Relaxed structures from a DFT study of As on Se's site in free-standing monolayer InSe

They can include metastable forms and reference structures, such as a clean host or a free molecule. Learned potentials proposed many of the starting structures, and made any amorphous part.

A slab (AsIn72Se71, charge +2, net moment 1 μB), relaxed in r2SCAN+rVV10:
144
Lattice="24.0428 0 0 -12.0214 20.8217 0 0 0 21" pbc="T T F"
Se 8.023 2.313 7.813
Se 12.028 2.315 7.806
Se 16.032 2.312 7.811
Se 6.013 5.785 7.819
Se 10.017 5.776 7.841
Se 14.038 5.776 7.837
Se 18.038 5.787 7.813
Se -4.002 9.261 7.811
Se 0.007 9.257 7.831
Se 4.013 9.261 7.813
Se 8.008 9.258 7.838
Se 16.046 9.258 7.828
Se -6.008 12.726 7.807
Se 2.018 12.718 7.845
Se 6.017 12.728 7.806
Se 10.019 12.739 7.834
Se 14.036 12.738 7.827
Se -8.005 16.195 7.812
Se 4.025 16.198 7.841
Se 8.016 16.197 7.813
Se 12.027 16.197 7.815
Se -6.004 19.669 7.831
Se -2.002 19.68 7.841
Se 2.015 19.679 7.839
Se 6.015 19.667 7.828
Se 4.036 2.309 7.872
Se 20.022 2.31 7.888
Se -2.001 5.809 7.886
Se 2.014 5.81 7.872
Se 12.029 9.259 7.873
Se -2.004 12.717 7.853
Se -4.013 16.198 7.851
Se 0.007 16.2 7.881
Se -9.994 19.653 7.887
Se 10.009 19.654 7.889
Se 0.011 2.319 8.018
In 8.014 0.014 9.111
In 12.029 0.017 9.103
In 16.041 0.013 9.109
In 2.079 3.514 9.127
In 6.06 3.488 9.116
In 10.029 3.451 9.099
In 14.027 3.453 9.097
In 17.99 3.494 9.115
In 21.99 3.508 9.131
In 8.011 6.941 9.098
In 12.029 6.923 9.092
In 16.041 6.945 9.096
In 0.012 6.977 9.142
In 4.047 6.973 9.116
In 19.999 6.974 9.115
In -5.995 10.425 9.098
In -2.005 10.395 9.11
In 2.017 10.401 9.11
In 6.002 10.429 9.099
In 10.005 10.428 9.093
In 14.055 10.429 9.093
In -7.995 13.887 9.098
In -4.021 13.874 9.103
In 0.01 13.864 9.102
In 4.029 13.879 9.104
In 8.003 13.89 9.098
In 12.03 13.889 9.098
In 10.018 17.302 9.117
In 14.036 17.303 9.116
In -6.024 17.358 9.111
In -2.015 17.37 9.103
In 2.032 17.369 9.103
In 6.03 17.356 9.11
In -7.976 20.813 9.143
In 7.986 20.805 9.144
In 12.03 20.759 9.131
In 8.016 0.013 11.899
In 12.029 0.017 11.89
In 16.038 0.012 11.898
In 6.075 3.489 11.898
In 10.033 3.451 11.885
In 14.02 3.454 11.884
In 17.969 3.496 11.896
In 8.015 6.943 11.887
In 12.029 6.924 11.884
In 16.036 6.948 11.886
In 0.01 6.971 11.922
In 4.056 6.986 11.898
In 19.988 6.989 11.896
In -5.999 10.429 11.885
In -2.006 10.398 11.898
In 2.017 10.403 11.898
In 6.004 10.433 11.886
In 10.006 10.427 11.884
In 14.054 10.428 11.882
In -7.993 13.882 11.885
In -4.02 13.875 11.891
In 0.01 13.865 11.894
In 4.028 13.879 11.89
In 8 13.883 11.885
In 12.03 13.883 11.887
In 10.01 17.284 11.897
In 14.043 17.285 11.897
In -6.023 17.356 11.899
In -2.014 17.369 11.894
In 2.031 17.368 11.893
In 6.028 17.353 11.898
In -7.983 20.814 11.923
In 7.991 20.808 11.923
In 2.111 3.532 11.964
In 21.944 3.531 11.978
In 12.027 20.708 11.979
As 0.007 2.317 12.823
Se 10.022 5.778 13.14
Se 14.034 5.778 13.142
Se 8.012 9.261 13.144
Se 12.029 9.259 13.103
Se -2.005 12.723 13.146
Se 10.018 12.734 13.147
Se -4.008 16.194 13.148
Se 0.008 16.2 13.115
Se 4.083 2.317 13.181
Se 8.043 2.315 13.191
Se 12.027 2.317 13.181
Se 16.008 2.314 13.19
Se 19.963 2.317 13.173
Se 2.045 5.847 13.181
Se 6.027 5.793 13.183
Se 18.022 5.796 13.187
Se -2.037 5.854 13.172
Se -4.016 9.279 13.191
Se 0.006 9.275 13.191
Se 4.024 9.278 13.191
Se 16.041 9.26 13.152
Se -6.01 12.725 13.181
Se 2.018 12.724 13.155
Se 6.018 12.727 13.182
Se 14.037 12.732 13.154
Se -7.996 16.174 13.192
Se 4.019 16.194 13.158
Se 8.005 16.175 13.191
Se 12.027 16.179 13.188
Se -9.973 19.601 13.173
Se 9.984 19.6 13.174
Se -5.989 19.66 13.192
Se -1.996 19.677 13.158
Se 2.009 19.676 13.159
Se 5.997 19.657 13.194

A slab (AsIn72Se71, charge +2, net moment 1 μB), relaxed in r2SCAN+rVV10:
144
Lattice="24.0428 0 0 -12.0214 20.8217 0 0 0 21" pbc="T T F"
Se 8.015 2.309 7.813
Se 12.018 2.312 7.807
Se 16.021 2.309 7.81
Se 6.008 5.781 7.815
Se 10.009 5.771 7.832
Se 14.028 5.772 7.83
Se 18.03 5.782 7.813
Se -4.009 9.257 7.811
Se -0.002 9.253 7.83
Se 4.003 9.256 7.813
Se 7.999 9.251 7.836
Se 16.039 9.252 7.832
Se -6.013 12.722 7.805
Se -2.013 12.712 7.846
Se 2.008 12.712 7.845
Se 6.007 12.722 7.806
Se 10.009 12.733 7.836
Se 14.029 12.733 7.834
Se -8.012 16.191 7.811
Se -4.021 16.191 7.846
Se 4.015 16.191 7.842
Se 8.007 16.191 7.809
Se 12.019 16.195 7.814
Se -6.013 19.662 7.83
Se -2.012 19.674 7.848
Se 2.005 19.673 7.844
Se 6.007 19.662 7.828
Se 4.026 2.304 7.89
Se 20.011 2.304 7.878
Se -2.011 5.805 7.882
Se 2.005 5.803 7.891
Se 12.019 9.251 7.871
Se -0.003 16.192 7.882
Se -10.002 19.648 7.878
Se 9.997 19.647 7.875
Se -0.004 2.31 8.017
In 8.002 0.012 9.112
In 12.02 0.016 9.104
In 16.035 0.011 9.108
In 2.057 3.5 9.131
In 6.057 3.49 9.118
In 10.02 3.452 9.099
In 14.018 3.452 9.097
In 17.983 3.487 9.113
In 21.973 3.503 9.126
In 8.008 6.934 9.098
In 12.019 6.913 9.092
In 16.03 6.935 9.096
In -0.005 6.977 9.145
In 4.048 6.97 9.118
In 19.992 6.969 9.115
In -6 10.421 9.097
In -2.013 10.395 9.111
In 2.007 10.395 9.112
In 5.994 10.422 9.099
In 9.995 10.419 9.091
In 14.044 10.419 9.091
In -7.998 13.884 9.097
In -4.026 13.869 9.104
In -0.002 13.855 9.104
In 4.019 13.871 9.104
In 7.992 13.885 9.097
In 12.02 13.886 9.095
In 10.007 17.301 9.112
In 14.03 17.301 9.114
In -6.029 17.35 9.111
In -2.026 17.36 9.104
In 2.022 17.36 9.103
In 6.022 17.35 9.108
In 12.018 20.745 9.126
In -7.987 20.798 9.144
In 7.981 20.801 9.138
In 8.004 0.011 11.9
In 12.02 0.016 11.891
In 16.033 0.011 11.896
In 6.077 3.492 11.898
In 10.026 3.453 11.886
In 14.013 3.453 11.884
In 17.965 3.49 11.894
In 8.013 6.937 11.888
In 12.02 6.915 11.882
In 16.026 6.937 11.885
In -0.005 6.97 11.924
In 4.06 6.986 11.899
In 19.982 6.984 11.896
In -6.004 10.426 11.884
In -2.014 10.397 11.899
In 2.008 10.397 11.9
In 5.998 10.427 11.886
In 9.997 10.419 11.883
In 14.043 10.419 11.882
In -7.996 13.879 11.884
In -4.025 13.87 11.891
In -0.002 13.857 11.895
In 4.019 13.872 11.89
In 7.99 13.88 11.884
In 12.02 13.881 11.885
In -6.027 17.349 11.899
In 6.021 17.349 11.896
In 10 17.285 11.893
In 14.037 17.284 11.895
In -2.025 17.36 11.895
In 2.022 17.36 11.894
In -7.992 20.802 11.923
In 7.987 20.805 11.918
In 2.101 3.526 11.98
In 21.935 3.526 11.969
In 12.019 20.702 11.967
As -0.004 2.31 12.823
Se 10.015 5.774 13.149
Se 14.024 5.774 13.148
Se 8.004 9.255 13.146
Se 12.02 9.251 13.103
Se 16.034 9.254 13.146
Se 10.009 12.728 13.142
Se 14.029 12.727 13.144
Se -0.002 16.193 13.115
Se 4.082 2.311 13.172
Se 8.039 2.311 13.193
Se 12.02 2.315 13.181
Se 16.001 2.311 13.188
Se 19.958 2.311 13.171
Se -2.045 5.846 13.174
Se 2.04 5.849 13.172
Se 6.025 5.791 13.19
Se 18.015 5.79 13.184
Se -4.023 9.274 13.191
Se -0.003 9.272 13.195
Se 4.017 9.276 13.193
Se -6.016 12.721 13.182
Se -2.014 12.719 13.155
Se 2.009 12.719 13.156
Se 6.01 12.722 13.182
Se -8.004 16.171 13.19
Se -4.017 16.187 13.154
Se 4.012 16.188 13.156
Se 7.999 16.172 13.189
Se 12.018 16.178 13.182
Se -9.985 19.598 13.175
Se 9.978 19.598 13.172
Se -5.997 19.653 13.194
Se -2.005 19.671 13.153
Se 2.001 19.671 13.153
Se 5.993 19.654 13.189

A slab (AsIn72Se71, charge +1), relaxed in r2SCAN+rVV10:
144
Lattice="24.0428 0 0 -12.0214 20.8217 0 0 0 21" pbc="T T F"
Se 8.023 2.307 7.819
Se 12.019 2.308 7.821
Se 16.014 2.306 7.821
Se 6.017 5.788 7.814
Se 10.018 5.781 7.82
Se 14.02 5.782 7.82
Se 18.021 5.787 7.816
Se -4.011 9.265 7.82
Se -0.003 9.264 7.828
Se 4.005 9.265 7.819
Se 8.012 9.255 7.82
Se 12.019 9.252 7.815
Se 16.025 9.255 7.82
Se -6.01 12.725 7.821
Se -2.005 12.725 7.83
Se 2 12.725 7.83
Se 6.004 12.725 7.821
Se 10.013 12.721 7.82
Se 14.024 12.721 7.82
Se -8.007 16.186 7.82
Se -4.007 16.193 7.83
Se -0.002 16.193 7.826
Se 4.002 16.193 7.831
Se 8.001 16.186 7.82
Se 12.019 16.183 7.815
Se -6.004 19.658 7.828
Se -2.005 19.662 7.83
Se 2 19.661 7.83
Se 5.998 19.658 7.83
Se 4.03 2.304 7.884
Se 20.005 2.303 7.877
Se -2.013 5.81 7.877
Se 2.007 5.81 7.884
Se -10.001 19.645 7.882
Se 9.994 19.645 7.882
Se -0.005 2.312 8.012
In 8.023 -0.001 9.109
In 12.019 -0.001 9.105
In 16.014 -0.002 9.109
In 2.062 3.505 9.119
In 6.064 3.494 9.112
In 10.025 3.471 9.098
In 14.012 3.472 9.099
In 17.976 3.492 9.112
In 21.97 3.507 9.118
In 8.025 6.947 9.097
In 12.019 6.944 9.096
In 16.013 6.947 9.098
In -0.005 6.987 9.136
In 4.054 6.975 9.112
In 19.986 6.974 9.112
In -2.012 10.42 9.108
In 2.007 10.419 9.108
In 6.015 10.417 9.098
In 10.019 10.407 9.096
In 14.018 10.407 9.096
In 18.022 10.417 9.098
In -4.01 13.879 9.105
In -0.003 13.884 9.107
In 4.005 13.879 9.105
In 8.009 13.869 9.098
In 12.019 13.864 9.097
In 16.029 13.869 9.098
In -6.008 17.34 9.108
In -2.002 17.347 9.107
In 1.997 17.348 9.107
In 6.002 17.34 9.109
In 10.009 17.29 9.112
In 14.028 17.29 9.112
In 12.017 20.747 9.121
In -7.976 20.795 9.136
In 7.97 20.798 9.136
In 8.025 -0.002 11.896
In 12.019 -0.002 11.89
In 16.012 -0.002 11.897
In 6.082 3.496 11.891
In 10.031 3.472 11.885
In 14.007 3.473 11.885
In 17.959 3.494 11.891
In 8.03 6.95 11.885
In 12.019 6.945 11.882
In 16.008 6.949 11.885
In -0.005 6.98 11.914
In 4.065 6.99 11.891
In 19.976 6.988 11.891
In -2.013 10.422 11.896
In 2.008 10.421 11.896
In 6.019 10.421 11.885
In 10.021 10.406 11.881
In 14.017 10.406 11.882
In 18.019 10.421 11.885
In -4.01 13.88 11.89
In -0.003 13.885 11.891
In 4.004 13.88 11.89
In 8.007 13.864 11.885
In 12.019 13.859 11.885
In 16.031 13.864 11.885
In -6.006 17.338 11.895
In -2.001 17.347 11.892
In 1.996 17.347 11.892
In 6.001 17.338 11.896
In 10.002 17.274 11.891
In 14.036 17.273 11.891
In -7.981 20.798 11.914
In 7.976 20.801 11.915
In 2.102 3.527 11.963
In 21.934 3.528 11.958
In 12.019 20.703 11.963
As -0.004 2.313 12.811
Se 4.082 2.312 13.158
Se 8.042 2.309 13.179
Se 12.019 2.31 13.168
Se 15.996 2.309 13.178
Se 19.957 2.312 13.162
Se -2.044 5.847 13.162
Se 2.04 5.85 13.158
Se 6.031 5.795 13.179
Se 10.022 5.784 13.161
Se 14.016 5.784 13.162
Se 18.008 5.795 13.178
Se -4.022 9.28 13.178
Se -0.003 9.278 13.185
Se 4.017 9.281 13.178
Se 8.016 9.258 13.161
Se 12.019 9.253 13.163
Se 16.022 9.258 13.161
Se -6.012 12.723 13.168
Se -2.006 12.729 13.169
Se 2 12.729 13.169
Se 6.007 12.724 13.168
Se 10.013 12.716 13.161
Se 14.025 12.716 13.161
Se -7.999 16.168 13.178
Se -4.004 16.19 13.169
Se -0.003 16.193 13.173
Se 3.999 16.19 13.169
Se 7.994 16.168 13.178
Se 12.019 16.167 13.179
Se -9.982 19.596 13.16
Se 9.976 19.597 13.16
Se -5.99 19.65 13.186
Se -2.001 19.66 13.169
Se 1.996 19.66 13.17
Se 5.986 19.651 13.186

A slab (AsIn72Se71, net moment 1 μB), relaxed in r2SCAN+rVV10:
144
Lattice="24.0428 0 0 -12.0214 20.8217 0 0 0 21" pbc="T T F"
Se 8.016 2.31 7.82
Se 12.021 2.31 7.813
Se 16.025 2.31 7.818
Se 6.009 5.782 7.824
Se 10.017 5.782 7.813
Se 14.024 5.783 7.812
Se 18.032 5.783 7.822
Se -0.001 9.247 7.838
Se -4.007 9.257 7.819
Se 4.006 9.257 7.82
Se 8.013 9.253 7.813
Se 12.021 9.253 7.809
Se 16.029 9.254 7.813
Se -6.009 12.725 7.814
Se -2.003 12.722 7.823
Se 2.002 12.722 7.823
Se 6.008 12.725 7.814
Se 10.017 12.724 7.813
Se 14.025 12.724 7.813
Se -8.011 16.193 7.82
Se -4.008 16.195 7.823
Se -0.001 16.194 7.82
Se 4.007 16.195 7.822
Se 8.011 16.193 7.819
Se 12.021 16.195 7.823
Se -6.016 19.667 7.838
Se -2.006 19.664 7.823
Se 2.004 19.664 7.822
Se 6.015 19.667 7.836
Se 4.01 2.31 7.852
Se 20.033 2.31 7.851
Se -2.003 5.787 7.852
Se 2.003 5.788 7.851
Se -10.014 19.663 7.854
Se 10.014 19.663 7.852
Se 0 2.313 7.972
In 8.016 0 9.104
In 12.021 0 9.095
In 16.026 0.001 9.102
In 6.024 3.473 9.107
In 10.021 3.47 9.09
In 14.021 3.47 9.089
In 18.017 3.473 9.103
In 0 6.944 9.131
In 8.016 6.941 9.091
In 12.021 6.941 9.086
In 16.025 6.942 9.09
In 4.016 6.951 9.106
In 20.025 6.951 9.105
In -6.013 10.413 9.09
In -2.007 10.411 9.103
In 2.005 10.412 9.103
In 6.012 10.413 9.091
In 10.018 10.409 9.086
In 14.023 10.41 9.086
In -8.013 13.877 9.091
In -4.008 13.88 9.096
In -0.001 13.881 9.098
In 4.007 13.88 9.095
In 8.012 13.877 9.09
In 12.021 13.877 9.091
In -6.012 17.348 9.104
In 6.01 17.348 9.102
In 10.013 17.336 9.105
In 14.029 17.336 9.106
In -2.003 17.35 9.098
In 2.002 17.35 9.097
In -8.011 20.819 9.132
In 8.01 20.819 9.129
In 2.045 3.494 9.16
In 21.999 3.493 9.16
In 12.021 20.774 9.163
In 8.02 0 11.889
In 12.021 -0.001 11.88
In 16.022 0 11.887
In 6.042 3.475 11.89
In 10.026 3.471 11.875
In 14.015 3.471 11.874
In 17.998 3.475 11.886
In 0 6.943 11.916
In 8.021 6.944 11.876
In 12.021 6.942 11.871
In 16.02 6.944 11.875
In 4.027 6.965 11.889
In 20.013 6.966 11.887
In -2.008 10.415 11.888
In 2.007 10.415 11.888
In 6.016 10.417 11.875
In 10.019 10.409 11.871
In 14.022 10.409 11.871
In 18.025 10.418 11.875
In -4.008 13.88 11.881
In -0.001 13.882 11.882
In 4.006 13.88 11.88
In 8.01 13.872 11.875
In 12.02 13.872 11.876
In 16.031 13.872 11.875
In -6.009 17.345 11.889
In -2.002 17.35 11.882
In 2.001 17.35 11.882
In 6.008 17.345 11.887
In 10.006 17.32 11.888
In 14.036 17.319 11.889
In -8.011 20.819 11.917
In 8.01 20.819 11.914
In 2.056 3.5 11.968
In 21.985 3.5 11.969
In 12.022 20.761 11.971
As -0.001 2.314 13.009
Se 14.019 5.785 13.149
Se 12.021 9.253 13.149
Se 16.024 9.257 13.15
Se 10.016 12.718 13.15
Se 4.07 2.312 13.191
Se 8.039 2.313 13.165
Se 12.021 2.312 13.156
Se 16.003 2.313 13.163
Se 19.97 2.312 13.189
Se -2.036 5.839 13.189
Se 2.034 5.839 13.191
Se 6.024 5.791 13.161
Se 10.022 5.785 13.15
Se 18.017 5.791 13.159
Se -4.02 9.275 13.165
Se -0.001 9.269 13.167
Se 4.019 9.275 13.165
Se 8.018 9.257 13.15
Se -6.011 12.724 13.157
Se -2.004 12.729 13.159
Se 2.003 12.729 13.159
Se 6.01 12.724 13.156
Se 14.025 12.718 13.15
Se -8.002 16.172 13.165
Se -4.003 16.191 13.159
Se 0 16.194 13.159
Se 4.002 16.191 13.158
Se 8.001 16.172 13.164
Se 12.02 16.178 13.16
Se -9.985 19.608 13.19
Se 9.984 19.609 13.189
Se -5.997 19.656 13.168
Se -1.999 19.662 13.159
Se 1.998 19.661 13.158
Se 5.996 19.656 13.166

A slab (AsIn72Se71, charge -1), relaxed in r2SCAN+rVV10:
144
Lattice="24.0428 0 0 -12.0214 20.8217 0 0 0 21" pbc="T T F"
Se 3.979 2.32 7.723
Se 8.008 2.313 7.681
Se 12.022 2.313 7.674
Se 16.036 2.313 7.681
Se 20.063 2.32 7.722
Se -1.995 5.757 7.722
Se 1.995 5.757 7.721
Se 6.003 5.78 7.681
Se 10.015 5.783 7.673
Se 14.028 5.783 7.673
Se 18.039 5.779 7.681
Se -4.003 9.248 7.681
Se 0 9.24 7.695
Se 4.003 9.249 7.681
Se 8.012 9.252 7.672
Se 12.021 9.254 7.669
Se 16.03 9.252 7.672
Se -6.01 12.725 7.673
Se -2.003 12.721 7.68
Se 2.003 12.721 7.681
Se 6.01 12.725 7.674
Se 10.018 12.727 7.673
Se 14.025 12.727 7.673
Se -8.017 16.201 7.68
Se -4.01 16.197 7.681
Se 0 16.195 7.679
Se 4.01 16.197 7.681
Se 8.017 16.201 7.68
Se 12.021 16.203 7.682
Se -10.037 19.685 7.723
Se -6.023 19.672 7.693
Se -2.007 19.666 7.681
Se 2.007 19.666 7.681
Se 6.023 19.672 7.696
Se 10.037 19.685 7.722
Se 0 2.314 7.788
In 10.013 3.467 8.947
In 14.03 3.467 8.947
In 8.004 6.935 8.948
In 12.021 6.939 8.943
In 16.038 6.935 8.948
In -6.005 10.408 8.948
In 6.006 10.408 8.948
In 10.016 10.412 8.943
In 14.027 10.412 8.943
In -8.014 13.887 8.948
In 8.014 13.888 8.948
In 12.022 13.892 8.949
In 3.992 0.009 8.994
In 8.005 0.002 8.959
In 12.021 0.001 8.951
In 16.037 0.002 8.96
In 20.051 0.009 8.994
In 5.994 3.464 8.965
In 18.049 3.464 8.965
In -3.993 6.929 8.965
In 0 6.923 8.994
In 3.993 6.929 8.964
In -2.001 10.403 8.96
In 2.001 10.403 8.96
In -4.007 13.881 8.951
In 0 13.879 8.954
In 4.007 13.881 8.951
In -10.021 17.369 8.965
In -6.017 17.359 8.959
In -2.005 17.353 8.954
In 2.005 17.353 8.954
In 6.017 17.358 8.96
In 10.021 17.369 8.965
In -0.001 0.005 9.102
In -1.999 3.468 9.103
In 1.999 3.469 9.102
In 8.01 0.003 11.745
In 12.022 0.001 11.736
In 16.032 0.003 11.745
In 5.999 3.465 11.747
In 10.017 3.468 11.731
In 14.027 3.469 11.731
In 18.044 3.464 11.747
In -3.996 6.933 11.747
In 3.996 6.933 11.747
In 8.007 6.937 11.732
In 12.021 6.94 11.727
In 16.036 6.937 11.732
In -6.008 10.411 11.731
In -2.004 10.406 11.744
In 2.004 10.406 11.745
In 6.009 10.411 11.731
In 10.017 10.411 11.727
In 14.026 10.411 11.727
In -8.013 13.884 11.731
In -4.008 13.881 11.735
In 0 13.88 11.738
In 4.008 13.881 11.736
In 8.013 13.884 11.732
In 12.021 13.89 11.732
In -10.019 17.364 11.747
In -6.015 17.354 11.744
In -2.004 17.352 11.738
In 2.005 17.352 11.738
In 6.016 17.353 11.745
In 10.018 17.365 11.747
In 3.996 0.007 11.782
In 20.048 0.008 11.782
In 0 6.926 11.782
In 0.001 0.146 11.901
In -1.878 3.398 11.902
In 1.877 3.398 11.902
Se 4.045 2.313 13.05
Se 8.028 2.316 13.015
Se 12.022 2.316 13.008
Se 16.016 2.316 13.015
Se -2.022 5.817 13.05
Se 6.017 5.788 13.016
Se 10.02 5.786 13.003
Se 14.023 5.786 13.003
Se 18.026 5.787 13.016
Se -4.016 9.264 13.014
Se 0 9.271 13.025
Se 4.016 9.264 13.014
Se 8.017 9.255 13.003
Se 12.021 9.254 13.002
Se 16.026 9.255 13.003
Se -6.012 12.724 13.008
Se -2.005 12.729 13.012
Se 2.005 12.728 13.012
Se 6.012 12.724 13.007
Se 10.018 12.722 13.003
Se 14.025 12.722 13.003
Se -8.01 16.182 13.015
Se -4.005 16.192 13.011
Se 0 16.195 13.011
Se 4.004 16.192 13.012
Se 8.01 16.182 13.016
Se 12.021 16.188 13.016
Se -9.998 19.632 13.049
Se -5.996 19.657 13.027
Se -1.999 19.665 13.012
Se 1.999 19.664 13.012
Se 5.996 19.657 13.025
Se 19.998 2.313 13.051
Se 2.022 5.818 13.051
Se 9.998 19.633 13.05
As 0 2.314 13.331

A slab (AsIn72Se71, charge -2, net moment 1 μB), relaxed in r2SCAN+rVV10:
144
Lattice="24.0428 0 0 -12.0214 20.8217 0 0 0 21" pbc="T T F"
Se 3.981 2.322 7.721
Se 8.012 2.316 7.681
Se 12.027 2.316 7.677
Se 16.041 2.315 7.686
Se 20.07 2.321 7.727
Se -1.992 5.755 7.724
Se 1.998 5.756 7.72
Se 6.005 5.78 7.683
Se 10.02 5.785 7.672
Se 14.032 5.785 7.676
Se 18.044 5.78 7.687
Se -3.999 9.249 7.681
Se 0.005 9.238 7.698
Se 4.009 9.25 7.681
Se 8.017 9.255 7.673
Se 12.026 9.257 7.672
Se 16.035 9.254 7.675
Se -6.007 12.727 7.676
Se -1.998 12.722 7.682
Se 2.008 12.722 7.682
Se 6.016 12.728 7.678
Se 10.023 12.73 7.678
Se 14.028 12.731 7.677
Se -8.015 16.204 7.684
Se -4.007 16.2 7.683
Se 0.005 16.198 7.683
Se 4.016 16.2 7.687
Se 8.023 16.204 7.689
Se 12.025 16.207 7.69
Se -10.035 19.688 7.726
Se -6.023 19.677 7.7
Se -2.004 19.669 7.683
Se 2.013 19.67 7.686
Se 6.029 19.675 7.705
Se 10.041 19.689 7.728
Se 0.006 2.317 7.798
In 10.018 3.471 8.949
In 8.009 6.937 8.948
In 12.025 6.941 8.946
In -6.002 10.409 8.95
In 6.012 10.41 8.95
In 10.02 10.413 8.947
In 14.031 10.414 8.948
In 3.993 0.013 9
In 8.01 0.006 8.962
In 12.025 0.003 8.955
In 16.041 0.005 8.968
In 20.056 0.011 9.003
In 5.998 3.464 8.966
In 14.035 3.47 8.953
In 18.054 3.465 8.97
In -3.988 6.931 8.968
In 0.004 6.921 8.996
In 3.996 6.932 8.965
In 16.041 6.937 8.953
In -1.997 10.404 8.961
In 2.007 10.404 8.961
In -8.01 13.889 8.952
In -4.003 13.883 8.954
In 0.005 13.881 8.956
In 4.012 13.883 8.955
In 8.019 13.889 8.955
In 12.025 13.894 8.956
In -10.016 17.372 8.972
In -6.013 17.359 8.963
In -2.001 17.355 8.957
In 2.011 17.355 8.959
In 6.022 17.359 8.969
In 10.025 17.373 8.973
In 0.004 0.006 9.106
In -1.996 3.47 9.108
In 2.009 3.473 9.106
In 12.024 0.003 11.744
In 10.019 3.471 11.737
In 14.029 3.471 11.74
In 8.01 6.938 11.736
In 12.024 6.941 11.734
In 16.039 6.939 11.741
In -6.005 10.412 11.737
In -2.001 10.407 11.749
In 2.008 10.407 11.749
In 6.012 10.411 11.737
In 10.02 10.412 11.735
In 14.029 10.413 11.735
In -8.01 13.885 11.739
In -4.004 13.883 11.742
In 0.004 13.881 11.744
In 4.012 13.882 11.744
In 8.017 13.884 11.742
In 12.025 13.891 11.743
In -2.001 17.354 11.745
In 2.009 17.354 11.747
In 3.996 0.01 11.79
In 8.013 0.005 11.75
In 16.036 0.005 11.756
In 20.054 0.011 11.794
In 5.999 3.464 11.751
In 18.049 3.466 11.755
In -3.991 6.935 11.753
In 0.003 6.926 11.787
In 3.996 6.933 11.75
In -10.014 17.367 11.757
In -6.012 17.355 11.752
In 6.019 17.355 11.757
In 10.023 17.368 11.758
In 0.004 0.142 11.907
In -1.878 3.403 11.909
In 1.885 3.402 11.905
Se 8.028 2.32 13.019
Se 12.024 2.318 13.015
Se 16.021 2.321 13.024
Se 6.018 5.788 13.017
Se 10.022 5.787 13.01
Se 14.026 5.788 13.012
Se 18.031 5.789 13.024
Se -4.012 9.265 13.021
Se 0.003 9.27 13.029
Se 4.019 9.263 13.019
Se 8.019 9.255 13.01
Se 12.025 9.256 13.01
Se 16.03 9.257 13.012
Se -6.008 12.725 13.014
Se -2.001 12.728 13.018
Se 2.008 12.728 13.019
Se 6.016 12.723 13.016
Se 10.022 12.722 13.014
Se 14.029 12.723 13.013
Se -8.007 16.183 13.024
Se -4.001 16.193 13.02
Se 0.003 16.196 13.019
Se 4.008 16.192 13.023
Se 8.016 16.184 13.026
Se 12.025 16.191 13.027
Se -5.995 19.66 13.032
Se -1.998 19.667 13.02
Se 2.003 19.666 13.022
Se 6.002 19.66 13.037
Se 4.047 2.316 13.059
Se 20.002 2.317 13.063
Se -2.018 5.819 13.06
Se 2.025 5.818 13.058
Se -9.995 19.635 13.062
Se 10.004 19.635 13.063
As 0.005 2.316 13.328
